Relaxed structures: P63/mmc La(0001) on I41/amd HfSiO4(101)

7 cells of La(0001) on 3 of HfSiO4(101), with [1-100] along [010]; the film is strained by +1.3% and +0.9% in the plane and −1.2% along its normal. The learned potential PET-MAD placed the film on the substrate, for up to three pairs of terminations. DFT then relaxed up to 6 Å on each side of the interface, with the rest of the substrate held and the rest of the film rigid, and the same atoms of each slab alone.

The strained slab of P63/mmc La(0001) alone (La28), relaxed in r2SCAN+rVV10:
28
Lattice="-3.8999 5.2712 0 -8.737 -10.5424 0 0 0 21.6" pbc="T T F"
La -8.541 -7.247 6.47
La -12.017 -5.741 6.47
La -5.487 -4.988 6.47
La -8.964 -3.482 6.47
La -2.434 -2.729 6.47
La -5.911 -1.223 6.47
La -2.857 1.036 6.47
La -10.704 -7.479 9.272
La -7.65 -5.22 9.271
La -11.127 -3.714 9.271
La -4.597 -2.961 9.271
La -8.073 -1.455 9.271
La -1.543 -0.702 9.271
La -5.02 0.804 9.271
La -8.509 -7.245 12.345
La -11.986 -5.739 12.345
La -5.455 -4.986 12.345
La -8.932 -3.48 12.345
La -2.402 -2.726 12.345
La -5.879 -1.22 12.345
La -2.825 1.039 12.345
La -9.394 -9.259 15.084
La -6.341 -6.999 15.084
La -9.818 -5.493 15.084
La -6.764 -3.234 15.084
La -3.711 -0.975 15.084
La -7.187 0.531 15.084
La -4.134 2.79 15.084
